Relaxed surfaces of PtSi64 (R-3m)

Miller indices refer to the conventional cell with roughly a = 15.5 Å, c = 19.0 Å. A slab's termination, or an adsorbate's site, needn't be the most stable one. Unless it was free, the lattice is the bulk crystal's, which may come from another functional.

A (10-14) slab (5 Pt and 320 Si atoms), relaxed in r2SCAN:
325
Lattice="15.4564 0 0 0 18.929 0 0 0 38.649" pbc="T T F"
Si 0 13.276 7.52
Si 1.82 17.242 7.848
Si 13.636 17.242 7.848
Si 1.321 14.975 8.385
Si 14.136 14.975 8.385
Si 1.98 6.351 8.672
Si 13.477 6.351 8.672
Si 3.793 10.178 8.903
Si 11.663 10.178 8.903
Si 7.728 10.088 8.991
Si 5.763 6.512 9.089
Si 9.693 6.512 9.089
Si 0 7.515 9.165
Si 3.783 7.785 9.258
Si 11.673 7.785 9.258
Si 0 17.889 9.284
Si 7.728 7.754 9.424
Si 7.728 0.544 9.46
Si 3.31 17.831 9.515
Si 12.146 17.831 9.515
Si 0 1.251 9.715
Si 0 9.727 9.744
Pt 0 12.103 9.684
Si 3.843 1.123 9.756
Si 11.613 1.123 9.756
Si 5.763 10.983 9.851
Si 9.693 10.983 9.851
Si 5.953 1.983 10.337
Si 9.504 1.983 10.337
Si 1.947 2.325 10.339
Si 13.51 2.325 10.339
Si 2.041 10.957 10.294
Si 13.415 10.957 10.294
Si 1.837 13.721 10.305
Si 13.619 13.721 10.305
Si 5.822 4.495 10.479
Si 9.634 4.495 10.479
Si 1.947 4.721 10.471
Si 13.509 4.721 10.471
Si 5.8 13.05 10.912
Si 9.656 13.05 10.912
Si 7.728 17.072 11.268
Si 7.728 14.417 11.423
Si 3.835 14.307 11.478
Si 11.622 14.307 11.478
Si 0 14.598 11.516
Si 3.924 16.74 11.471
Si 11.532 16.74 11.471
Si 0 16.994 11.474
Si 3.916 7.494 11.614
Si 11.541 7.494 11.614
Si 0 7.612 11.609
Si 3.909 5.147 11.699
Si 7.728 5.091 11.732
Si 11.547 5.147 11.699
Si 0 5.241 11.703
Si 7.728 7.51 11.818
Si 5.794 10.983 12.536
Si 9.663 10.983 12.536
Si 1.972 17.733 12.537
Si 5.824 17.673 12.548
Si 9.632 17.673 12.548
Si 13.484 17.733 12.537
Si 5.77 1.136 12.582
Si 9.686 1.136 12.582
Si 1.951 1.211 12.554
Si 13.505 1.211 12.554
Si 5.76 8.548 12.614
Si 9.696 8.548 12.614
Si 1.987 10.648 12.64
Si 13.47 10.648 12.64
Si 1.964 8.306 12.697
Si 13.492 8.306 12.697
Si 0 1.929 13.747
Si 3.874 1.945 13.739
Si 11.582 1.945 13.739
Si 0 11.442 13.676
Si 7.728 11.565 13.749
Si 0 13.813 13.736
Si 7.728 13.91 13.748
Si 7.728 1.769 13.773
Si 7.728 4.085 13.834
Si 0 4.299 13.84
Si 3.868 4.294 13.841
Si 11.588 4.294 13.841
Si 3.858 11.47 13.797
Si 11.598 11.47 13.797
Si 3.815 13.809 13.787
Si 11.641 13.809 13.787
Pt 7.728 6.48 14.361
Si 5.712 7.69 14.848
Si 9.745 7.69 14.848
Si 5.773 14.634 14.843
Si 9.683 14.634 14.843
Si 1.931 17 14.807
Si 5.794 16.989 14.822
Si 9.663 16.989 14.822
Si 13.525 17 14.807
Si 1.935 5.107 14.921
Si 5.779 5.071 14.931
Si 9.678 5.071 14.931
Si 13.522 5.107 14.921
Si 1.931 7.469 14.899
Si 13.526 7.469 14.899
Si 1.903 14.633 14.858
Si 13.554 14.633 14.858
Si 0 10.658 15.922
Si 7.728 10.709 15.948
Si 0 17.756 15.925
Si 3.863 17.771 15.931
Si 11.593 17.771 15.931
Si 7.728 1.139 16.036
Si 0 1.188 16.015
Si 3.869 1.193 15.97
Si 11.587 1.193 15.97
Si 0 8.289 15.98
Si 7.728 8.374 16.023
Si 3.865 10.636 15.999
Si 11.591 10.636 15.999
Si 7.728 17.719 15.983
Si 3.813 8.274 16.059
Si 11.643 8.274 16.059
Si 1.96 2.003 17.091
Si 5.792 1.98 17.109
Si 9.664 1.98 17.109
Si 13.496 2.003 17.091
Si 1.943 4.355 17.136
Si 13.513 4.355 17.136
Si 1.92 11.445 17.063
Si 13.537 11.445 17.063
Si 5.798 11.453 17.079
Si 9.659 11.453 17.079
Si 1.93 13.811 17.073
Si 5.793 13.814 17.063
Si 9.663 13.814 17.063
Si 13.526 13.811 17.073
Si 5.799 4.349 17.155
Si 9.658 4.349 17.155
Si 0 16.859 18.112
Si 3.909 16.961 18.137
Si 11.547 16.961 18.137
Si 0 5.149 18.211
Si 7.728 5.157 18.242
Si 0 7.511 18.215
Si 7.728 7.521 18.22
Si 0 14.538 18.212
Si 3.867 14.603 18.164
Si 7.728 14.578 18.185
Si 11.589 14.603 18.164
Si 7.728 16.939 18.211
Si 3.868 5.123 18.265
Si 11.589 5.123 18.265
Si 3.867 7.483 18.274
Si 11.59 7.483 18.274
Pt 0 0.01 19.324
Si 5.802 1.192 19.34
Si 9.654 1.192 19.34
Si 2.051 1.262 19.325
Si 13.405 1.262 19.325
Si 1.922 8.29 19.349
Si 5.806 8.292 19.346
Si 9.651 8.292 19.346
Si 13.534 8.29 19.349
Si 1.922 10.658 19.3
Si 5.806 10.656 19.302
Si 9.651 10.656 19.302
Si 13.534 10.658 19.3
Si 2.051 17.686 19.324
Si 13.405 17.686 19.324
Si 5.802 17.756 19.309
Si 9.654 17.756 19.309
Si 7.728 2.01 20.438
Si 0 4.41 20.437
Si 0 11.437 20.434
Si 7.728 11.427 20.429
Si 3.867 11.466 20.375
Si 11.59 11.466 20.375
Si 0 13.8 20.438
Si 3.868 13.825 20.384
Si 7.728 13.791 20.407
Si 11.589 13.825 20.384
Si 3.909 1.987 20.512
Si 11.547 1.987 20.512
Si 0 2.089 20.537
Si 3.867 4.345 20.485
Si 11.589 4.345 20.485
Si 7.728 4.37 20.463
Si 1.943 14.593 21.513
Si 5.799 14.6 21.494
Si 9.658 14.6 21.494
Si 13.513 14.593 21.513
Si 5.792 16.968 21.54
Si 9.664 16.968 21.54
Si 1.93 5.137 21.576
Si 5.793 5.134 21.586
Si 9.663 5.134 21.586
Si 13.526 5.137 21.576
Si 1.92 7.503 21.586
Si 5.798 7.495 21.57
Si 9.659 7.495 21.57
Si 13.537 7.503 21.586
Si 1.96 16.945 21.558
Si 13.496 16.945 21.558
Si 3.865 8.312 22.65
Si 11.591 8.312 22.65
Si 7.728 10.574 22.626
Si 3.813 10.674 22.59
Si 11.643 10.674 22.59
Si 0 17.76 22.634
Si 7.728 17.809 22.613
Si 0 1.192 22.724
Si 3.863 1.177 22.718
Si 7.728 1.229 22.666
Si 11.593 1.177 22.718
Si 7.728 8.239 22.701
Si 0 8.29 22.727
Si 0 10.659 22.669
Si 3.869 17.755 22.679
Si 11.587 17.755 22.679
Si 1.935 13.841 23.728
Si 13.522 13.841 23.728
Si 5.779 13.877 23.718
Si 9.678 13.877 23.718
Si 1.931 1.948 23.842
Si 13.525 1.948 23.842
Si 5.794 1.959 23.827
Si 9.663 1.959 23.827
Si 1.903 4.315 23.791
Si 5.773 4.314 23.806
Si 9.683 4.314 23.806
Si 13.554 4.315 23.791
Si 5.712 11.258 23.801
Si 9.745 11.258 23.801
Si 1.931 11.479 23.75
Si 13.526 11.479 23.75
Pt 7.728 12.468 24.287
Si 0 14.649 24.809
Si 3.868 14.655 24.808
Si 11.588 14.655 24.808
Si 7.728 14.863 24.815
Si 7.728 5.038 24.901
Si 0 5.135 24.913
Si 3.815 5.139 24.862
Si 11.641 5.139 24.862
Si 7.728 7.384 24.9
Si 3.858 7.478 24.852
Si 11.598 7.478 24.852
Si 0 17.02 24.902
Si 3.874 17.003 24.91
Si 11.582 17.003 24.91
Si 7.728 17.179 24.876
Si 0 7.506 24.973
Si 1.987 8.3 26.009
Si 13.47 8.3 26.009
Si 5.76 10.401 26.035
Si 9.696 10.401 26.035
Si 1.964 10.642 25.952
Si 13.492 10.642 25.952
Si 1.972 1.215 26.112
Si 13.484 1.215 26.112
Si 5.824 1.275 26.101
Si 9.632 1.275 26.101
Si 5.794 7.965 26.113
Si 9.663 7.965 26.113
Si 1.951 17.737 26.095
Si 13.505 17.737 26.095
Si 5.77 17.813 26.067
Si 9.686 17.813 26.067
Si 7.728 11.438 26.831
Si 0 13.707 26.946
Si 7.728 13.857 26.917
Si 0 11.336 27.04
Si 3.916 11.454 27.035
Si 11.541 11.454 27.035
Si 3.909 13.801 26.95
Si 11.547 13.801 26.95
Si 0 4.35 27.133
Si 0 1.954 27.175
Si 3.924 2.208 27.178
Si 11.532 2.208 27.178
Si 7.728 4.531 27.226
Si 3.835 4.642 27.171
Si 11.622 4.642 27.171
Si 7.728 1.876 27.381
Si 5.8 5.898 27.737
Si 9.656 5.898 27.737
Si 1.947 14.227 28.178
Si 13.509 14.227 28.178
Si 5.822 14.453 28.17
Si 9.634 14.453 28.17
Si 1.837 5.228 28.344
Si 13.619 5.228 28.344
Si 1.947 16.623 28.31
Si 13.51 16.623 28.31
Si 5.953 16.965 28.312
Si 9.504 16.965 28.312
Si 2.041 7.992 28.355
Si 13.415 7.992 28.355
Si 5.763 7.966 28.798
Si 9.693 7.966 28.798
Si 0 9.222 28.905
Si 0 17.697 28.934
Si 3.843 17.825 28.893
Si 11.613 17.825 28.893
Pt 0 6.845 28.965
Si 3.31 1.117 29.134
Si 12.146 1.117 29.134
Si 7.728 11.194 29.225
Si 7.728 18.404 29.189
Si 0 1.059 29.365
Si 3.783 11.163 29.391
Si 11.673 11.163 29.391
Si 0 11.434 29.484
Si 5.763 12.437 29.56
Si 9.693 12.437 29.56
Si 3.793 8.771 29.746
Si 11.663 8.771 29.746
Si 7.728 8.86 29.658
Si 1.98 12.597 29.977
Si 13.477 12.597 29.977
Si 1.321 3.973 30.264
Si 14.136 3.973 30.264
Si 1.82 1.706 30.801
Si 13.636 1.706 30.801
Si 0 5.672 31.129

A (10-14) slab (5 Pt and 320 Si atoms), relaxed in r2SCAN:
325
Lattice="15.4564 0 0 0 18.929 0 0 0 38.649" pbc="T T F"
Si 0 13.303 7.555
Si 1.822 17.269 7.947
Si 13.635 17.269 7.947
Si 1.308 15.021 8.438
Si 14.148 15.021 8.438
Si 1.988 6.339 8.736
Si 13.468 6.339 8.736
Si 3.798 10.146 8.934
Si 11.658 10.146 8.934
Si 0 1.517 8.997
Si 5.778 6.472 9.022
Si 9.679 6.472 9.022
Si 7.728 10.062 9
Si 0 7.496 9.137
Si 3.809 7.759 9.265
Si 11.647 7.759 9.265
Si 0 18.093 9.28
Si 7.728 7.723 9.388
Si 7.728 0.56 9.475
Si 3.317 17.86 9.571
Si 12.139 17.86 9.571
Pt 0 12.111 9.717
Si 3.789 1.177 9.847
Si 11.668 1.177 9.847
Si 0 9.69 9.773
Si 5.769 10.981 9.842
Si 9.688 10.981 9.842
Si 5.935 2.004 10.33
Si 9.521 2.004 10.33
Si 1.807 2.278 10.306
Si 13.65 2.278 10.306
Si 2.021 10.917 10.293
Si 13.436 10.917 10.293
Si 1.804 13.757 10.34
Si 13.653 13.757 10.34
Si 5.821 4.507 10.479
Si 9.635 4.507 10.479
Si 1.944 4.668 10.482
Si 13.513 4.668 10.482
Si 5.799 13.041 10.922
Si 9.657 13.041 10.922
Si 7.728 17.064 11.282
Si 7.728 14.412 11.428
Si 0 17.06 11.437
Si 3.831 14.296 11.488
Si 11.626 14.296 11.488
Si 3.922 16.726 11.498
Si 11.534 16.726 11.498
Si 3.9 7.494 11.62
Si 11.556 7.494 11.62
Si 0 7.621 11.602
Si 0 14.686 11.556
Si 3.902 5.144 11.693
Si 7.728 5.101 11.726
Si 11.555 5.144 11.693
Si 0 5.251 11.693
Si 7.728 7.516 11.788
Si 1.97 1.23 12.523
Si 13.486 1.23 12.523
Si 5.794 10.988 12.538
Si 9.662 10.988 12.538
Si 1.969 17.75 12.54
Si 13.487 17.75 12.54
Si 5.758 1.132 12.577
Si 9.698 1.132 12.577
Si 5.76 8.551 12.596
Si 9.696 8.551 12.596
Si 1.984 10.654 12.646
Si 13.472 10.654 12.646
Si 5.823 17.664 12.56
Si 9.633 17.664 12.56
Si 1.96 8.309 12.701
Si 13.496 8.309 12.701
Si 0 1.927 13.715
Si 3.867 1.946 13.739
Si 11.589 1.946 13.739
Si 0 11.454 13.681
Si 0 13.823 13.747
Si 7.728 1.763 13.753
Si 7.728 4.084 13.825
Si 0 4.299 13.829
Si 3.87 4.295 13.838
Si 11.586 4.295 13.838
Si 3.86 11.471 13.801
Si 11.597 11.471 13.801
Si 7.728 11.565 13.754
Si 3.814 13.808 13.796
Si 11.642 13.808 13.796
Si 7.728 13.91 13.754
Pt 7.728 6.48 14.37
Si 5.717 7.702 14.833
Si 9.739 7.702 14.833
Si 5.773 14.635 14.847
Si 9.683 14.635 14.847
Si 1.933 17.001 14.805
Si 5.795 16.99 14.833
Si 9.662 16.99 14.833
Si 13.523 17.001 14.805
Si 1.933 5.107 14.914
Si 5.785 5.061 14.926
Si 9.671 5.061 14.926
Si 13.523 5.107 14.914
Si 1.925 7.469 14.902
Si 13.531 7.469 14.902
Si 1.904 14.637 14.868
Si 13.553 14.637 14.868
Si 0 10.66 15.926
Si 0 17.758 15.92
Si 3.861 17.774 15.935
Si 11.595 17.774 15.935
Si 7.728 1.142 16.024
Si 0 1.19 15.99
Si 3.872 1.197 15.968
Si 11.584 1.197 15.968
Si 0 8.291 15.986
Si 7.728 8.379 16.02
Si 3.865 10.632 16.001
Si 11.591 10.632 16.001
Si 7.728 10.713 15.953
Si 7.728 17.721 15.989
Si 3.816 8.269 16.052
Si 11.64 8.269 16.052
Si 1.957 2.003 17.081
Si 5.793 1.981 17.105
Si 9.663 1.981 17.105
Si 13.5 2.003 17.081
Si 1.943 4.356 17.13
Si 13.513 4.356 17.13
Si 1.922 11.445 17.066
Si 13.535 11.445 17.066
Si 5.796 11.454 17.082
Si 9.661 11.454 17.082
Si 1.932 13.812 17.079
Si 5.792 13.815 17.067
Si 9.665 13.815 17.067
Si 13.524 13.812 17.079
Si 5.8 4.349 17.153
Si 9.656 4.349 17.153
Si 0 16.86 18.109
Si 3.907 16.963 18.143
Si 11.549 16.963 18.143
Si 0 5.147 18.207
Si 7.728 5.159 18.24
Si 0 7.511 18.218
Si 7.728 7.522 18.217
Si 0 14.539 18.217
Si 3.868 14.605 18.17
Si 7.728 14.578 18.187
Si 11.589 14.605 18.17
Si 7.728 16.939 18.214
Si 3.868 5.122 18.259
Si 11.589 5.122 18.259
Si 3.868 7.481 18.269
Si 11.588 7.481 18.269
Pt 0 0.01 19.324
Si 5.804 1.192 19.336
Si 9.652 1.192 19.336
Si 2.048 1.265 19.317
Si 13.408 1.265 19.317
Si 1.924 8.29 19.347
Si 5.805 8.292 19.344
Si 9.651 8.292 19.344
Si 13.532 8.29 19.347
Si 1.924 10.658 19.302
Si 5.805 10.656 19.305
Si 9.651 10.656 19.305
Si 13.532 10.658 19.302
Si 2.048 17.683 19.332
Si 13.408 17.683 19.332
Si 5.804 17.756 19.313
Si 9.652 17.756 19.313
Si 7.728 2.009 20.435
Si 0 4.41 20.432
Si 0 11.437 20.431
Si 7.728 11.426 20.432
Si 3.868 11.467 20.38
Si 11.588 11.467 20.38
Si 0 13.801 20.442
Si 3.868 13.827 20.389
Si 7.728 13.79 20.409
Si 11.589 13.827 20.389
Si 3.907 1.985 20.506
Si 11.549 1.985 20.506
Si 0 2.088 20.54
Si 3.868 4.343 20.479
Si 11.589 4.343 20.479
Si 7.728 4.37 20.462
Si 1.943 14.592 21.519
Si 5.8 14.599 21.496
Si 9.656 14.599 21.496
Si 13.513 14.592 21.519
Si 5.793 16.968 21.544
Si 9.663 16.968 21.544
Si 1.932 5.136 21.57
Si 5.792 5.133 21.582
Si 9.665 5.133 21.582
Si 13.524 5.136 21.57
Si 1.922 7.504 21.583
Si 5.796 7.494 21.567
Si 9.661 7.494 21.567
Si 13.535 7.504 21.583
Si 1.957 16.945 21.568
Si 13.5 16.945 21.568
Si 3.865 8.316 22.648
Si 11.591 8.316 22.648
Si 7.728 10.569 22.629
Si 3.816 10.68 22.597
Si 11.64 10.68 22.597
Si 7.728 17.806 22.625
Si 0 1.191 22.729
Si 3.861 1.174 22.714
Si 7.728 1.227 22.66
Si 11.595 1.174 22.714
Si 7.728 8.235 22.696
Si 0 8.288 22.722
Si 0 10.657 22.663
Si 0 17.758 22.659
Si 3.872 17.751 22.681
Si 11.584 17.751 22.681
Si 1.925 11.479 23.747
Si 13.531 11.479 23.747
Si 1.933 13.842 23.735
Si 13.523 13.842 23.735
Si 5.785 13.887 23.723
Si 9.671 13.887 23.723
Si 1.933 1.947 23.844
Si 13.523 1.947 23.844
Si 5.795 1.959 23.816
Si 9.662 1.959 23.816
Si 1.904 4.312 23.781
Si 5.773 4.313 23.801
Si 9.683 4.313 23.801
Si 13.553 4.312 23.781
Si 5.717 11.247 23.816
Si 9.739 11.247 23.816
Pt 7.728 12.468 24.279
Si 3.86 7.478 24.848
Si 11.597 7.478 24.848
Si 0 14.649 24.82
Si 3.87 14.653 24.811
Si 11.586 14.653 24.811
Si 7.728 14.864 24.824
Si 7.728 5.038 24.895
Si 0 5.125 24.902
Si 3.814 5.14 24.853
Si 11.642 5.14 24.853
Si 7.728 7.384 24.895
Si 0 17.021 24.934
Si 3.867 17.002 24.91
Si 11.589 17.002 24.91
Si 7.728 17.185 24.896
Si 0 7.495 24.968
Si 1.96 10.639 25.947
Si 13.496 10.639 25.947
Si 1.984 8.294 26.003
Si 13.472 8.294 26.003
Si 1.969 1.198 26.109
Si 13.487 1.198 26.109
Si 5.823 1.284 26.089
Si 9.633 1.284 26.089
Si 5.794 7.96 26.111
Si 9.662 7.96 26.111
Si 5.76 10.397 26.053
Si 9.696 10.397 26.053
Si 1.97 17.718 26.126
Si 13.486 17.718 26.126
Si 5.758 17.816 26.072
Si 9.698 17.816 26.072
Si 7.728 11.432 26.861
Si 7.728 13.847 26.923
Si 0 11.327 27.047
Si 3.9 11.454 27.029
Si 11.556 11.454 27.029
Si 0 13.697 26.956
Si 3.902 13.804 26.956
Si 11.555 13.804 26.956
Si 0 4.262 27.093
Si 0 1.888 27.211
Si 3.922 2.223 27.151
Si 11.534 2.223 27.151
Si 7.728 4.536 27.221
Si 3.831 4.652 27.161
Si 11.626 4.652 27.161
Si 7.728 1.885 27.367
Si 5.799 5.907 27.727
Si 9.657 5.907 27.727
Si 1.944 14.28 28.167
Si 13.513 14.28 28.167
Si 5.821 14.442 28.17
Si 9.635 14.442 28.17
Si 1.804 5.191 28.309
Si 13.653 5.191 28.309
Si 1.807 16.67 28.343
Si 13.65 16.67 28.343
Si 5.935 16.944 28.319
Si 9.521 16.944 28.319
Si 2.021 8.031 28.356
Si 13.436 8.031 28.356
Si 5.769 7.967 28.807
Si 9.688 7.967 28.807
Si 3.789 17.771 28.802
Si 11.668 17.771 28.802
Pt 0 6.837 28.932
Si 0 9.258 28.876
Si 3.317 1.089 29.078
Si 12.139 1.089 29.078
Si 7.728 18.388 29.174
Si 7.728 11.226 29.261
Si 0 0.855 29.369
Si 3.809 11.189 29.384
Si 11.647 11.189 29.384
Si 0 11.452 29.512
Si 7.728 8.886 29.649
Si 5.778 12.476 29.627
Si 9.679 12.476 29.627
Si 3.798 8.802 29.715
Si 11.658 8.802 29.715
Si 0 17.431 29.652
Si 1.988 12.609 29.913
Si 13.468 12.609 29.913
Si 1.308 3.927 30.211
Si 14.148 3.927 30.211
Si 1.822 1.679 30.702
Si 13.635 1.679 30.702
Si 0 5.645 31.094
